Relaxed structures from a DFT study of SiH4 adsorbed on amorphous Ta2O5 with 4.7 OH per nm²

They can include metastable forms and reference structures, such as a clean host or a free molecule. Learned potentials proposed many of the starting structures, and made any amorphous part.

A slab (H16O66SiTa24), relaxed in r2SCAN+rVV10 with the first 49 atoms held:
107
Lattice="11.1278 0 0 -0.443 11.4116 0 0 0 29" pbc="T T F"
H 3.724 9.519 5
H 2.882 7.387 5.176
O 2.842 9.295 5.318
O 2.924 6.495 5.567
H 0.595 9.244 5.573
H 1.855 0.684 6.546
O 0.745 9.534 6.479
H 6.773 5.905 6.679
O 9.882 7.999 6.74
O 7.698 6.181 6.752
O 4.599 10.291 6.785
O 2.536 0.328 7.125
O 4.84 5.154 7.054
Ta 2.679 9.712 7.248
Ta 3.183 6.081 7.387
O 7.596 0.341 7.471
O 9.711 10.951 7.577
H 5.228 4.593 7.747
O 1.61 5.16 7.701
O 10.525 2.332 7.774
O 10.202 5.142 7.752
Ta 9.133 6.652 7.841
O 3.209 7.957 7.753
Ta 5.841 0.005 8.033
O 1.934 2.64 7.963
Ta 10.502 9.309 8.037
O 4.866 1.625 8.154
Ta 9.224 1.087 8.33
Ta 0.371 3.85 8.551
O 7.918 2.576 8.663
O 1.227 9.525 8.707
Ta 3.028 1.444 8.814
O 8.508 8.423 8.819
O 3.427 10.754 8.916
O -0.254 7.551 9.128
O 3.652 5.793 9.381
O 8.093 5.995 9.474
O 5.946 4.169 9.618
O 5.814 10.594 9.649
Ta 7.89 4.029 9.814
O 9.86 3.814 9.904
O 9.649 0.663 10.041
O 5.704 8.032 9.97
O 10.435 9.963 10.014
O 1.763 1.004 10.234
O 3.557 2.826 10.165
O 1.224 3.877 10.188
Ta 7.494 7.897 10.373
O 2.809 8.551 10.393
Ta 0.811 8.426 10.546
Ta 4.327 4.613 10.551
Ta 4.375 9.516 10.617
Ta -0.205 11.405 11.211
O 1.22 6.76 11.406
O 7.706 9.41 11.464
O 3.751 11.196 11.538
O -0.043 2.033 11.555
O 8.009 3.512 11.586
Ta 1.951 2.714 11.715
O 10.2 8.1 11.717
O 0.99 9.978 11.726
O 5.372 5.516 11.888
Ta 10.043 3.595 11.973
O 2.923 4.592 11.95
O 9.959 5.434 11.997
O 7.694 6.826 12.002
O 4.831 8.993 12.342
O 3.555 2.277 12.699
O 9.705 11.116 12.69
O 1.61 0.862 12.751
O 0.793 3.922 12.841
Ta 1.754 5.838 13.016
Ta 3.461 0.368 13.109
Ta 9.657 7.021 13.088
O 3.086 7.143 13.212
Ta 8.208 10.153 13.155
O 6.725 11.307 13.248
Ta 6.487 5.952 13.327
O 9.401 3.168 13.745
O 0.158 6.668 13.912
O 8.658 8.487 13.974
O 2.91 10.049 14.015
Ta 4.011 8.518 14.147
O 8.336 5.681 14.16
O 6.287 4.29 14.268
O 5.675 7.247 14.28
O 4.855 0.775 14.453
O 2.332 5.275 14.821
Ta 8.028 3.782 14.867
Ta 6.548 0.342 15.068
H 0.084 1.783 15.145
O 5.437 9.687 15.132
H 0.111 10.788 15.096
O 7.379 2.04 15.249
O 8.025 10.753 15.177
H 1.841 4.617 15.319
H 2.357 0.984 15.385
H 6.106 9.087 15.482
Si 0.922 0.686 15.674
H 2.985 6.874 15.768
O 3.346 7.781 15.766
H 8.401 10.261 15.911
O 8.569 4.234 16.619
O 6.371 0.152 16.972
H 0.794 0.628 17.153
H 8.495 3.674 17.395
H 5.498 10.838 17.428

A slab (H16O66SiTa24), relaxed in r2SCAN+rVV10 with the first 49 atoms held:
107
Lattice="11.1278 0 0 -0.443 11.4116 0 0 0 29" pbc="T T F"
H 3.724 9.519 5
H 2.882 7.387 5.176
O 2.842 9.295 5.318
O 2.924 6.495 5.567
H 0.595 9.244 5.573
H 1.855 0.684 6.546
O 0.745 9.534 6.479
H 6.773 5.905 6.679
O 9.882 7.999 6.74
O 7.698 6.181 6.752
O 4.599 10.291 6.785
O 2.536 0.328 7.125
O 4.84 5.154 7.054
Ta 2.679 9.712 7.248
Ta 3.183 6.081 7.387
O 7.596 0.341 7.471
O 9.711 10.951 7.577
H 5.228 4.593 7.747
O 1.61 5.16 7.701
O 10.525 2.332 7.774
O 10.202 5.142 7.752
Ta 9.133 6.652 7.841
O 3.209 7.957 7.753
Ta 5.841 0.005 8.033
O 1.934 2.64 7.963
Ta 10.502 9.309 8.037
O 4.866 1.625 8.154
Ta 9.224 1.087 8.33
Ta 0.371 3.85 8.551
O 7.918 2.576 8.663
O 1.227 9.525 8.707
Ta 3.028 1.444 8.814
O 8.508 8.423 8.819
O 3.427 10.754 8.916
O -0.254 7.551 9.128
O 3.652 5.793 9.381
O 8.093 5.995 9.474
O 5.946 4.169 9.618
O 5.814 10.594 9.649
Ta 7.89 4.029 9.814
O 9.86 3.814 9.904
O 9.649 0.663 10.041
O 5.704 8.032 9.97
O 10.435 9.963 10.014
O 1.763 1.004 10.234
O 3.557 2.826 10.165
O 1.224 3.877 10.188
Ta 7.494 7.897 10.373
O 2.809 8.551 10.393
Ta 0.811 8.426 10.546
Ta 4.327 4.613 10.551
Ta 4.375 9.516 10.617
Ta -0.205 11.405 11.211
O 1.22 6.76 11.407
O 7.706 9.41 11.464
O 3.751 11.196 11.538
O -0.044 2.033 11.555
O 8.009 3.511 11.586
Ta 1.951 2.714 11.715
O 10.2 8.1 11.717
O 0.989 9.978 11.726
O 5.372 5.515 11.888
Ta 10.042 3.595 11.973
O 2.923 4.591 11.95
O 9.959 5.434 11.996
O 7.694 6.826 12.002
O 4.832 8.993 12.342
O 3.555 2.277 12.699
O 9.704 11.116 12.689
O 1.61 0.861 12.75
O 0.793 3.922 12.841
Ta 1.754 5.838 13.016
Ta 3.46 0.368 13.108
Ta 9.657 7.021 13.088
O 3.087 7.142 13.21
Ta 8.208 10.152 13.155
O 6.724 11.306 13.248
Ta 6.488 5.952 13.327
O 9.401 3.167 13.746
O 0.158 6.668 13.912
O 8.658 8.487 13.974
O 2.91 10.048 14.013
Ta 4.011 8.517 14.146
O 8.336 5.68 14.16
O 6.287 4.289 14.268
O 5.676 7.247 14.28
O 4.853 0.775 14.454
O 2.332 5.276 14.822
Ta 8.028 3.781 14.867
Ta 6.548 0.342 15.068
H 0.056 1.733 15.14
O 5.436 9.687 15.132
H 0.122 10.746 15.077
O 7.378 2.04 15.249
O 8.024 10.753 15.177
H 1.838 4.621 15.322
H 2.341 0.968 15.389
H 6.106 9.086 15.481
Si 0.908 0.645 15.667
H 2.984 6.872 15.765
O 3.344 7.78 15.764
H 8.397 10.261 15.913
O 8.571 4.234 16.619
O 6.372 0.151 16.973
H 0.771 0.574 17.145
H 8.495 3.677 17.397
H 5.499 10.837 17.429

A slab (H16O66SiTa24), relaxed in r2SCAN+rVV10 with the first 49 atoms held:
107
Lattice="11.1278 0 0 -0.443 11.4116 0 0 0 29" pbc="T T F"
H 3.724 9.519 5
H 2.882 7.387 5.176
O 2.842 9.295 5.318
O 2.924 6.495 5.567
H 0.595 9.244 5.573
H 1.855 0.684 6.546
O 0.745 9.534 6.479
H 6.773 5.905 6.679
O 9.882 7.999 6.74
O 7.698 6.181 6.752
O 4.599 10.291 6.785
O 2.536 0.328 7.125
O 4.84 5.154 7.054
Ta 2.679 9.712 7.248
Ta 3.183 6.081 7.387
O 7.596 0.341 7.471
O 9.711 10.951 7.577
H 5.228 4.593 7.747
O 1.61 5.16 7.701
O 10.525 2.332 7.774
O 10.202 5.142 7.752
Ta 9.133 6.652 7.841
O 3.209 7.957 7.753
Ta 5.841 0.005 8.033
O 1.934 2.64 7.963
Ta 10.502 9.309 8.037
O 4.866 1.625 8.154
Ta 9.224 1.087 8.33
Ta 0.371 3.85 8.551
O 7.918 2.576 8.663
O 1.227 9.525 8.707
Ta 3.028 1.444 8.814
O 8.508 8.423 8.819
O 3.427 10.754 8.916
O -0.254 7.551 9.128
O 3.652 5.793 9.381
O 8.093 5.995 9.474
O 5.946 4.169 9.618
O 5.814 10.594 9.649
Ta 7.89 4.029 9.814
O 9.86 3.814 9.904
O 9.649 0.663 10.041
O 5.704 8.032 9.97
O 10.435 9.963 10.014
O 1.763 1.004 10.234
O 3.557 2.826 10.165
O 1.224 3.877 10.188
Ta 7.494 7.897 10.373
O 2.809 8.551 10.393
Ta 0.811 8.424 10.546
Ta 4.327 4.612 10.551
Ta 4.375 9.517 10.618
Ta -0.203 11.403 11.212
O 1.219 6.758 11.405
O 7.705 9.407 11.47
O 3.756 11.196 11.544
O -0.042 2.032 11.558
O 8.009 3.511 11.584
Ta 1.952 2.713 11.715
O 10.201 8.1 11.717
O 0.99 9.976 11.726
O 2.92 4.595 11.947
O 5.375 5.507 11.891
Ta 10.043 3.595 11.969
O 9.961 5.433 11.995
O 7.695 6.824 12.002
O 4.83 8.987 12.341
O 1.618 0.861 12.748
O 3.557 2.284 12.702
O 9.708 11.114 12.691
O 0.793 3.919 12.843
Ta 1.75 5.837 13.017
Ta 3.471 0.375 13.116
Ta 9.656 7.02 13.087
O 3.069 7.153 13.219
Ta 8.21 10.154 13.159
Ta 6.495 5.943 13.327
O 6.738 11.318 13.259
O 9.392 3.17 13.74
O 0.154 6.663 13.919
O 8.662 8.486 13.979
O 2.919 10.054 14.021
Ta 4.015 8.519 14.146
O 8.339 5.686 14.167
O 6.305 4.277 14.267
O 5.672 7.231 14.277
O 4.873 0.782 14.452
O 2.352 5.26 14.809
Ta 8.035 3.766 14.884
Ta 6.559 0.342 15.088
H 0.148 1.846 15.149
O 5.455 9.679 15.111
H 0.112 10.841 15.129
O 8.032 10.753 15.185
O 7.394 2.034 15.303
H 1.934 4.528 15.27
H 2.404 0.994 15.353
H 6.125 9.079 15.462
Si 0.969 0.737 15.68
H 3.011 6.877 15.787
O 3.361 7.787 15.774
H 8.423 10.283 15.925
O 8.63 4.255 16.606
H 8.927 5.125 16.884
O 6.342 0.112 16.976
H 0.881 0.704 17.163
H 5.464 10.798 17.427

A slab (H16O66SiTa24), relaxed in r2SCAN+rVV10 with the first 49 atoms held:
107
Lattice="11.1278 0 0 -0.443 11.4116 0 0 0 29" pbc="T T F"
H 3.724 9.519 5
H 2.882 7.387 5.176
O 2.842 9.295 5.318
O 2.924 6.495 5.567
H 0.595 9.244 5.573
H 1.855 0.684 6.546
O 0.745 9.534 6.479
H 6.773 5.905 6.679
O 9.882 7.999 6.74
O 7.698 6.181 6.752
O 4.599 10.291 6.785
O 2.536 0.328 7.125
O 4.84 5.154 7.054
Ta 2.679 9.712 7.248
Ta 3.183 6.081 7.387
O 7.596 0.341 7.471
O 9.711 10.951 7.577
H 5.228 4.593 7.747
O 1.61 5.16 7.701
O 10.525 2.332 7.774
O 10.202 5.142 7.752
Ta 9.133 6.652 7.841
O 3.209 7.957 7.753
Ta 5.841 0.005 8.033
O 1.934 2.64 7.963
Ta 10.502 9.309 8.037
O 4.866 1.625 8.154
Ta 9.224 1.087 8.33
Ta 0.371 3.85 8.551
O 7.918 2.576 8.663
O 1.227 9.525 8.707
Ta 3.028 1.444 8.814
O 8.508 8.423 8.819
O 3.427 10.754 8.916
O -0.254 7.551 9.128
O 3.652 5.793 9.381
O 8.093 5.995 9.474
O 5.946 4.169 9.618
O 5.814 10.594 9.649
Ta 7.89 4.029 9.814
O 9.86 3.814 9.904
O 9.649 0.663 10.041
O 5.704 8.032 9.97
O 10.435 9.963 10.014
O 1.763 1.004 10.234
O 3.557 2.826 10.165
O 1.224 3.877 10.188
Ta 7.494 7.897 10.373
O 2.809 8.551 10.393
Ta 0.81 8.426 10.546
Ta 4.327 4.613 10.551
Ta 4.375 9.516 10.617
Ta -0.205 11.405 11.211
O 1.22 6.76 11.407
O 7.706 9.41 11.463
O 3.751 11.196 11.538
O -0.043 2.033 11.555
O 8.009 3.512 11.586
Ta 1.951 2.714 11.715
O 10.2 8.1 11.717
O 0.99 9.978 11.726
O 5.372 5.516 11.888
Ta 10.042 3.595 11.973
O 2.923 4.592 11.95
O 9.958 5.434 11.996
O 7.694 6.826 12.003
O 4.831 8.993 12.342
O 3.555 2.277 12.699
O 9.705 11.116 12.69
O 1.611 0.862 12.751
O 0.793 3.922 12.841
Ta 1.754 5.838 13.017
Ta 3.461 0.369 13.108
Ta 9.657 7.021 13.088
O 3.085 7.143 13.213
Ta 8.208 10.153 13.155
O 6.725 11.307 13.248
Ta 6.487 5.953 13.327
O 9.402 3.169 13.746
O 0.158 6.669 13.912
O 8.658 8.487 13.974
O 2.91 10.05 14.014
Ta 4.011 8.518 14.147
O 8.335 5.681 14.16
O 6.287 4.29 14.268
O 5.675 7.247 14.28
O 4.856 0.776 14.453
O 2.332 5.274 14.821
Ta 8.028 3.782 14.867
Ta 6.549 0.342 15.068
H 0.084 1.777 15.146
O 5.437 9.688 15.131
H 0.116 10.784 15.092
O 7.379 2.041 15.249
O 8.025 10.753 15.177
H 1.841 4.615 15.318
H 2.359 0.983 15.385
H 6.106 9.087 15.482
Si 0.925 0.68 15.673
H 2.985 6.876 15.77
O 3.346 7.783 15.767
H 8.401 10.262 15.912
O 8.567 4.235 16.62
O 6.372 0.152 16.972
H 0.796 0.62 17.152
H 8.493 3.675 17.396
H 5.5 10.839 17.429
